Relaxed structures: Pn-3m Cu2O(110) on Pnma Sr3SiO(001)

3 cells of Cu2O(110) on 1 of Sr3SiO(001), with [1-11] along [100]; the film is strained by −3.2% and −3.2% in the plane and +5.3% along its normal. The learned potential PET-MAD placed the film on the substrate, for up to three pairs of terminations. DFT then relaxed up to 6 Å on each side of the interface, with the rest of the substrate held and the rest of the film rigid, and the same atoms of each slab alone.

The interface (96 Cu, 62 O, 14 Si and 42 Sr atoms), relaxed in r2SCAN+rVV10:
214
Lattice="7.1072 0 0 0 10.0566 0 0 0 64" pbc="T T F"
Sr 5.824 5.06 7.75
Sr 5.819 10.026 7.748
Sr 3.343 2.517 8.713
O 3.723 0.046 9.044
O 3.723 4.984 9.046
Sr 3.45 7.542 9.146
Si 6.879 2.513 9.244
Si 6.992 7.544 9.156
Sr 1.541 0.147 10.512
Sr 1.543 4.88 10.518
Sr 5.056 0.238 11.105
Sr 5.056 4.787 11.105
Sr 7.034 7.542 12.267
Si 3.354 2.515 12.575
O 7.098 5.041 12.613
Si 3.598 7.54 12.563
O 7.098 10.041 12.613
Sr 0.044 2.514 12.969
Sr 1.954 5.318 14.173
Sr 1.954 9.767 14.173
Sr 5.507 5.318 14.53
Sr 5.507 9.767 14.53
Sr 3.598 2.514 15.734
O 3.554 0 16.132
O 3.554 5.028 16.132
Si 0.117 7.543 16.107
Si 6.99 2.514 16.157
Sr 3.509 7.543 16.53
Sr 1.6 0.29 17.734
Sr 1.6 4.738 17.734
Sr 5.154 0.29 18.09
Sr 5.154 4.738 18.09
Sr 7.063 7.543 19.294
O 0 0 19.692
Si 3.437 2.514 19.667
O 0 5.028 19.692
Si 3.671 7.543 19.717
Sr 0.044 2.514 20.09
Sr 1.954 5.318 21.294
Sr 1.954 9.767 21.294
Sr 5.507 5.318 21.651
Sr 5.507 9.767 21.651
Sr 3.598 2.514 22.855
Si 0.117 7.543 23.227
O 3.554 0 23.252
Si 6.99 2.514 23.277
O 3.554 5.028 23.252
Sr 3.509 7.543 23.65
Sr 1.6 0.29 24.854
Sr 1.6 4.738 24.854
Sr 5.154 0.29 25.211
Sr 5.154 4.738 25.211
Sr 7.063 7.543 26.415
O 7.088 0.008 26.829
O 7.106 5.025 26.76
Si 3.701 7.519 26.753
Si 3.432 2.503 26.872
Sr 0.008 2.505 27.165
Sr 2.056 9.687 28.32
Sr 2.004 5.24 28.407
Sr 5.416 5.409 28.633
Sr 5.479 9.756 28.93
Si 0.381 7.501 30.02
Si 6.9 2.874 30.234
Sr 3.647 2.378 30.283
O 3.593 5.084 30.342
O 3.372 9.978 30.314
Cu 5.243 4.536 31.322
Sr 3.591 7.598 31.274
Sr 1.362 0.348 31.855
Sr 1.483 4.954 31.872
Cu 6.473 7.702 31.945
Cu 6.27 2.736 32.404
O 3.051 1.893 33.126
O 5.165 8.387 33.253
O 3.734 5.472 33.355
Cu 3.763 3.579 33.457
O 1.782 8.784 33.543
Cu 5.586 5.422 33.611
Cu 5.819 10.054 33.713
O 6.811 1.539 33.795
O 0.307 5.46 33.889
Cu 0.965 7.181 33.9
Cu 1.455 2.356 34.155
Cu 3.541 8.762 34.174
Cu 3.606 1.21 34.803
Cu 3.398 6.202 35.021
Cu 5.726 7.794 34.959
Cu 6.028 2.624 35.081
Cu 1.197 9.513 35.132
Cu 1.033 4.574 35.287
O 5.418 3.623 36.53
O 0.502 0.29 36.624
Cu 5.772 0.365 36.622
O 3.945 0.543 36.551
Cu 3.599 3.706 36.597
Cu 5.844 5.408 36.628
O 2.926 7.036 36.625
O 6.341 7.177 36.606
Cu 1.138 2.013 36.689
O 1.781 3.732 36.734
Cu 1.079 7.092 36.654
Cu 3.449 8.816 36.663
Cu 3.467 1.239 38.189
Cu 5.836 2.916 38.188
Cu 1.098 4.591 38.189
Cu 3.467 6.268 38.188
Cu 5.836 7.944 38.189
Cu 1.097 9.62 38.188
Cu 5.838 0.402 39.767
O 2.925 2.008 39.767
Cu 1.098 2.08 39.765
O 6.379 2.149 39.766
Cu 3.469 3.754 39.767
O 0.556 5.361 39.767
Cu 5.836 5.432 39.765
O 4.009 5.502 39.766
Cu 1.1 7.106 39.767
O 5.294 8.713 39.767
Cu 3.467 8.785 39.765
O 1.64 8.854 39.766
Cu 3.467 1.24 41.344
Cu 5.836 2.915 41.346
Cu 1.097 4.592 41.344
Cu 3.467 6.267 41.346
Cu 5.836 7.944 41.344
Cu 1.098 9.62 41.346
O 0.556 0.332 42.923
Cu 5.836 0.404 42.922
O 4.009 0.473 42.923
Cu 1.1 2.078 42.924
O 5.294 3.684 42.923
O 1.64 3.825 42.923
Cu 3.467 3.756 42.922
Cu 5.838 5.43 42.924
O 2.925 7.037 42.923
Cu 1.098 7.109 42.922
O 6.379 7.178 42.923
Cu 3.469 8.782 42.924
Cu 3.467 1.239 44.502
Cu 5.836 2.916 44.501
Cu 1.098 4.591 44.502
Cu 3.467 6.268 44.501
Cu 5.836 7.944 44.502
Cu 1.097 9.62 44.501
Cu 5.838 0.402 46.08
O 2.925 2.008 46.08
Cu 1.098 2.08 46.078
O 6.379 2.149 46.08
Cu 3.469 3.754 46.08
O 0.556 5.361 46.08
Cu 5.836 5.432 46.078
O 4.009 5.502 46.08
Cu 1.1 7.106 46.08
O 5.294 8.713 46.08
Cu 3.467 8.785 46.078
O 1.64 8.854 46.08
Cu 3.467 1.24 47.657
Cu 5.836 2.915 47.659
Cu 1.097 4.592 47.657
Cu 3.467 6.267 47.659
Cu 5.836 7.944 47.657
Cu 1.098 9.62 47.659
O 0.556 0.332 49.236
Cu 5.836 0.404 49.235
O 4.009 0.473 49.236
Cu 1.1 2.078 49.237
O 5.294 3.684 49.236
O 1.64 3.825 49.236
Cu 3.467 3.756 49.235
Cu 5.838 5.43 49.237
O 2.925 7.037 49.236
Cu 1.098 7.109 49.235
O 6.379 7.178 49.236
Cu 3.469 8.782 49.237
Cu 3.467 1.239 50.815
Cu 5.836 2.916 50.814
Cu 1.098 4.591 50.815
Cu 3.467 6.268 50.814
Cu 5.836 7.944 50.815
Cu 1.097 9.62 50.814
Cu 5.823 0.417 52.388
O 2.93 2.014 52.377
Cu 1.1 2.1 52.385
O 6.375 2.165 52.389
Cu 3.454 3.77 52.388
O 0.561 5.366 52.377
O 4.006 5.517 52.389
Cu 5.838 5.452 52.385
Cu 1.085 7.122 52.388
O 5.3 8.718 52.377
Cu 3.469 8.804 52.385
O 1.637 8.869 52.389
Cu 3.548 1.136 53.875
Cu 1.179 4.488 53.875
Cu 5.917 7.84 53.875
Cu 5.819 2.964 53.963
Cu 3.45 6.316 53.963
Cu 1.081 9.669 53.963
Cu 5.852 0.617 55.343
Cu 0.924 2.159 55.347
Cu 3.482 3.97 55.343
Cu 5.662 5.512 55.347
Cu 1.113 7.322 55.343
Cu 3.293 8.864 55.347
O 0.527 0.409 55.5
O 5.265 3.761 55.5
O 2.896 7.113 55.5
O 4.025 0.486 55.567
O 1.656 3.838 55.567
O 6.394 7.191 55.567
Cu 3.038 1.885 56.313
Cu 0.669 5.237 56.313
Cu 5.407 8.589 56.313

The strained slab of Pn-3m Cu2O(110) alone (96 Cu and 48 O atoms), relaxed in r2SCAN+rVV10:
144
Lattice="7.1072 0 0 0 10.0566 0 0 0 38.4" pbc="T T F"
Cu 0.244 0.562 7.497
Cu 5.336 3.699 7.525
Cu 4.394 7.134 7.797
O 6.254 2.125 7.879
O 1.281 9.15 7.857
O 4.318 5.29 8.004
Cu 1.056 7.375 8.243
O 4.893 8.859 8.209
Cu 3.079 9.165 8.197
O 2.68 2.107 8.329
O 0.883 5.593 8.329
Cu 5.194 0.619 8.467
Cu 3.187 3.842 8.495
Cu 0.917 2.553 8.563
Cu 6.177 5.642 8.578
Cu 5.83 2.707 9.745
Cu 5.696 8.086 9.748
Cu 0.932 9.589 9.669
Cu 3.687 5.94 9.807
Cu 3.258 1.316 9.85
Cu 1.222 4.739 9.889
O 2.946 6.932 11.239
O 0.476 0.282 11.303
O 3.909 0.416 11.33
Cu 5.746 0.38 11.261
Cu 1.017 2.04 11.309
Cu 3.518 3.735 11.334
O 5.362 3.686 11.277
Cu 5.893 5.461 11.271
Cu 1.111 7.125 11.283
O 6.377 7.248 11.287
Cu 3.411 8.704 11.309
O 1.671 3.755 11.392
Cu 3.443 1.25 12.884
Cu 5.812 2.927 12.883
Cu 1.074 4.602 12.884
Cu 3.443 6.279 12.883
Cu 5.812 7.954 12.884
Cu 1.074 9.631 12.883
Cu 5.814 0.413 14.463
O 2.901 2.019 14.462
Cu 1.075 2.091 14.461
O 6.355 2.16 14.462
Cu 3.445 3.765 14.463
O 0.532 5.371 14.462
Cu 5.813 5.443 14.461
O 3.986 5.512 14.462
Cu 1.076 7.117 14.463
O 5.271 8.724 14.462
Cu 3.444 8.795 14.461
O 1.617 8.865 14.462
Cu 3.443 1.25 16.04
Cu 5.812 2.926 16.041
Cu 1.074 4.603 16.04
Cu 3.443 6.278 16.041
Cu 5.812 7.955 16.04
Cu 1.074 9.63 16.041
O 0.532 0.343 17.619
Cu 5.813 0.415 17.617
O 3.986 0.484 17.618
Cu 1.076 2.089 17.619
O 5.271 3.695 17.619
O 1.617 3.836 17.618
Cu 3.444 3.767 17.617
Cu 5.814 5.441 17.619
O 2.901 7.048 17.619
Cu 1.075 7.119 17.617
O 6.355 7.189 17.618
Cu 3.445 8.793 17.619
Cu 3.443 1.25 19.198
Cu 5.812 2.927 19.196
Cu 1.074 4.602 19.198
Cu 3.443 6.279 19.196
Cu 5.812 7.954 19.198
Cu 1.074 9.631 19.196
Cu 5.814 0.413 20.776
O 2.901 2.019 20.775
Cu 1.075 2.091 20.774
O 6.355 2.16 20.775
Cu 3.445 3.765 20.776
O 0.532 5.371 20.775
Cu 5.813 5.443 20.774
O 3.986 5.512 20.775
Cu 1.076 7.117 20.776
O 5.271 8.724 20.775
Cu 3.444 8.795 20.774
O 1.617 8.865 20.775
Cu 3.443 1.25 22.353
Cu 5.812 2.926 22.354
Cu 1.074 4.603 22.353
Cu 3.443 6.278 22.354
Cu 5.812 7.955 22.353
Cu 1.074 9.63 22.354
O 0.532 0.343 23.932
Cu 5.813 0.415 23.93
O 3.986 0.484 23.932
Cu 1.076 2.089 23.932
O 5.271 3.695 23.932
O 1.617 3.836 23.932
Cu 3.444 3.767 23.93
Cu 5.814 5.441 23.932
O 2.901 7.048 23.932
Cu 1.075 7.119 23.93
O 6.355 7.189 23.932
Cu 3.445 8.793 23.932
Cu 3.443 1.25 25.511
Cu 5.812 2.927 25.509
Cu 1.074 4.602 25.511
Cu 3.443 6.279 25.509
Cu 5.812 7.954 25.511
Cu 1.074 9.631 25.509
Cu 5.8 0.428 27.084
O 2.907 2.025 27.072
Cu 1.076 2.111 27.081
O 6.352 2.175 27.084
Cu 3.431 3.78 27.084
O 0.538 5.377 27.072
O 3.983 5.528 27.084
Cu 5.814 5.463 27.081
Cu 1.062 7.133 27.084
O 5.276 8.729 27.072
Cu 3.445 8.815 27.081
O 1.614 8.88 27.084
Cu 3.524 1.146 28.571
Cu 1.155 4.499 28.571
Cu 5.894 7.851 28.571
Cu 5.795 2.975 28.658
Cu 3.426 6.327 28.658
Cu 1.057 9.68 28.658
Cu 5.828 0.628 30.038
Cu 0.9 2.17 30.043
Cu 3.459 3.98 30.038
Cu 5.638 5.522 30.043
Cu 1.09 7.332 30.038
Cu 3.269 8.875 30.043
O 0.503 0.419 30.196
O 5.241 3.772 30.196
O 2.872 7.124 30.196
O 4.002 0.497 30.262
O 1.632 3.849 30.262
O 6.371 7.201 30.262
Cu 3.015 1.896 31.008
Cu 0.646 5.248 31.008
Cu 5.384 8.6 31.008

The interface (96 Cu, 62 O, 14 Si and 42 Sr atoms), relaxed in r2SCAN+rVV10:
214
Lattice="7.1072 0 0 0 10.0566 0 0 0 64" pbc="T T F"
Sr 5.997 5.068 7.622
Sr 0.956 9.999 7.571
Sr 3.593 2.464 8.516
O 3.12 0.026 8.803
O 3.875 4.967 8.875
Sr 3.546 7.569 8.954
Si 7.031 2.485 9.107
Si 7.077 7.533 9.056
Sr 1.688 4.856 10.386
Sr 5.299 0.147 10.653
Sr 1.795 0.265 10.794
Sr 5.162 4.786 10.954
Sr 7.073 7.525 12.146
Si 3.502 2.482 12.448
Si 3.632 7.553 12.412
O 0.04 5.03 12.502
O 7.1 10.038 12.511
Sr 0.044 2.514 12.861
Sr 1.954 5.318 14.065
Sr 1.954 9.767 14.065
Sr 5.507 5.318 14.422
Sr 5.507 9.767 14.422
Sr 3.598 2.514 15.626
O 3.554 0 16.024
Si 6.99 2.514 16.049
O 3.554 5.028 16.024
Si 0.117 7.543 15.999
Sr 3.509 7.543 16.422
Sr 1.6 0.29 17.626
Sr 1.6 4.738 17.626
Sr 5.154 0.29 17.982
Sr 5.154 4.738 17.982
Sr 7.063 7.543 19.186
O 0 0 19.584
Si 3.437 2.514 19.559
O 0 5.028 19.584
Si 3.671 7.543 19.609
Sr 0.044 2.514 19.982
Sr 1.954 5.318 21.186
Sr 1.954 9.767 21.186
Sr 5.507 5.318 21.543
Sr 5.507 9.767 21.543
Sr 3.598 2.514 22.747
O 3.554 0 23.144
O 3.554 5.028 23.144
Si 0.117 7.543 23.119
Si 6.99 2.514 23.169
Sr 3.509 7.543 23.542
Sr 1.6 0.29 24.746
Sr 1.6 4.738 24.746
Sr 5.154 0.29 25.103
Sr 5.154 4.738 25.103
Sr 7.063 7.543 26.307
Si 3.633 7.518 26.639
Si 3.423 2.539 26.694
O 7.057 5.023 26.742
O 7.092 10.052 26.651
Sr 0.016 2.496 27.102
Sr 1.925 5.353 28.305
Sr 2.03 9.768 28.401
Sr 5.418 9.66 28.585
Sr 5.308 5.488 28.698
O 3.705 0.21 30.034
Sr 3.401 2.6 29.982
O 3.46 5.028 30.119
Si 0.218 7.523 30.083
Si 0.068 1.899 30.245
Cu 0.576 9.662 30.989
Sr 2.97 6.732 31.652
Cu 6.022 7.336 31.856
Sr 4.912 0.216 32.025
Sr 0.014 4.448 32.147
Cu 1.255 1.68 32.175
O 2.27 2.935 33.35
O 4.938 6.503 33.401
O 1.385 6.216 33.564
Cu 1.505 9.765 33.747
Cu 4.061 3.093 33.768
O 3.338 9.712 33.788
O 6.776 9.885 33.76
O 5.867 3.363 33.864
Cu 6.521 1.641 34.083
Cu 4.215 8.099 34.12
Cu 6.717 6.699 34.202
Cu 2.145 4.649 34.347
Cu 4.394 5.724 35.049
Cu 1.831 2.256 35.052
Cu 1.897 7.147 35.101
Cu 3.987 0.553 35.266
Cu 6.415 9.026 35.31
Cu 6.594 4.065 35.387
O 4.761 1.402 36.73
O 1.345 1.62 36.749
O 3.91 4.971 36.709
O 2.261 8.103 36.676
Cu 1.77 9.881 36.749
Cu 6.608 1.516 36.779
Cu 4.309 3.179 36.782
Cu 2.078 4.872 36.837
Cu 6.649 6.539 36.815
Cu 4.095 8.191 36.793
O 0.243 4.845 36.869
O 5.933 8.221 36.89
Cu 4.27 0.688 38.344
Cu 1.9 2.363 38.343
Cu 6.639 4.04 38.344
Cu 4.269 5.715 38.343
Cu 1.901 7.392 38.344
Cu 6.639 9.068 38.343
Cu 6.641 1.525 39.922
O 2.443 3.13 39.921
Cu 4.27 3.199 39.92
O 6.097 3.271 39.922
Cu 1.903 4.877 39.922
O 4.812 6.482 39.921
O 1.359 6.623 39.922
Cu 6.639 6.551 39.92
Cu 4.272 8.229 39.922
O 0.074 9.834 39.921
Cu 1.901 9.903 39.92
O 3.728 9.975 39.922
Cu 4.269 0.687 41.499
Cu 1.901 2.364 41.501
Cu 6.639 4.039 41.499
Cu 4.27 5.716 41.501
Cu 1.9 7.392 41.499
Cu 6.639 9.068 41.501
O 4.812 1.454 43.078
Cu 6.639 1.523 43.077
O 1.359 1.595 43.078
Cu 4.272 3.201 43.079
O 0.074 4.806 43.078
Cu 1.901 4.875 43.077
O 3.728 4.947 43.078
Cu 6.641 6.553 43.079
O 2.443 8.158 43.078
Cu 4.27 8.227 43.077
O 6.097 8.299 43.078
Cu 1.903 9.906 43.079
Cu 4.27 0.688 44.657
Cu 1.9 2.363 44.656
Cu 6.639 4.04 44.657
Cu 4.269 5.715 44.656
Cu 1.901 7.392 44.657
Cu 6.639 9.068 44.656
Cu 6.641 1.525 46.235
O 2.443 3.13 46.235
Cu 4.27 3.199 46.233
O 6.097 3.271 46.235
Cu 1.903 4.877 46.235
O 4.812 6.482 46.235
O 1.359 6.623 46.235
Cu 6.639 6.551 46.233
Cu 4.272 8.229 46.235
O 0.074 9.834 46.235
Cu 1.901 9.903 46.233
O 3.728 9.975 46.235
Cu 4.269 0.687 47.812
Cu 1.901 2.364 47.814
Cu 6.639 4.039 47.812
Cu 4.27 5.716 47.814
Cu 1.9 7.392 47.812
Cu 6.639 9.068 47.814
O 4.812 1.454 49.391
Cu 6.639 1.523 49.39
O 1.359 1.595 49.391
Cu 4.272 3.201 49.392
O 0.074 4.806 49.391
Cu 1.901 4.875 49.39
O 3.728 4.947 49.391
Cu 6.641 6.553 49.392
O 2.443 8.158 49.391
Cu 4.27 8.227 49.39
O 6.097 8.299 49.391
Cu 1.903 9.906 49.392
Cu 4.27 0.688 50.97
Cu 1.9 2.363 50.969
Cu 6.639 4.04 50.97
Cu 4.269 5.715 50.969
Cu 1.901 7.392 50.97
Cu 6.639 9.068 50.969
Cu 6.626 1.509 52.543
O 2.44 3.114 52.544
Cu 4.272 3.179 52.54
O 6.103 3.265 52.532
Cu 1.888 4.862 52.543
O 4.809 6.467 52.544
Cu 6.641 6.531 52.54
O 1.364 6.618 52.532
Cu 4.257 8.214 52.543
O 0.071 9.819 52.544
Cu 1.903 9.883 52.54
O 3.733 9.97 52.532
Cu 4.351 0.791 54.03
Cu 6.72 4.144 54.03
Cu 1.982 7.496 54.03
Cu 1.884 2.315 54.118
Cu 4.253 5.667 54.118
Cu 6.622 9.019 54.118
Cu 6.654 1.31 55.498
Cu 4.096 3.12 55.503
Cu 1.916 4.662 55.498
Cu 6.465 6.472 55.503
Cu 4.285 8.014 55.498
Cu 1.727 9.824 55.503
O 4.828 1.441 55.722
O 1.33 1.518 55.655
O 0.09 4.793 55.722
O 3.699 4.87 55.655
O 2.459 8.145 55.722
O 6.068 8.223 55.655
Cu 3.841 0.042 56.468
Cu 6.21 3.394 56.468
Cu 1.472 6.746 56.468
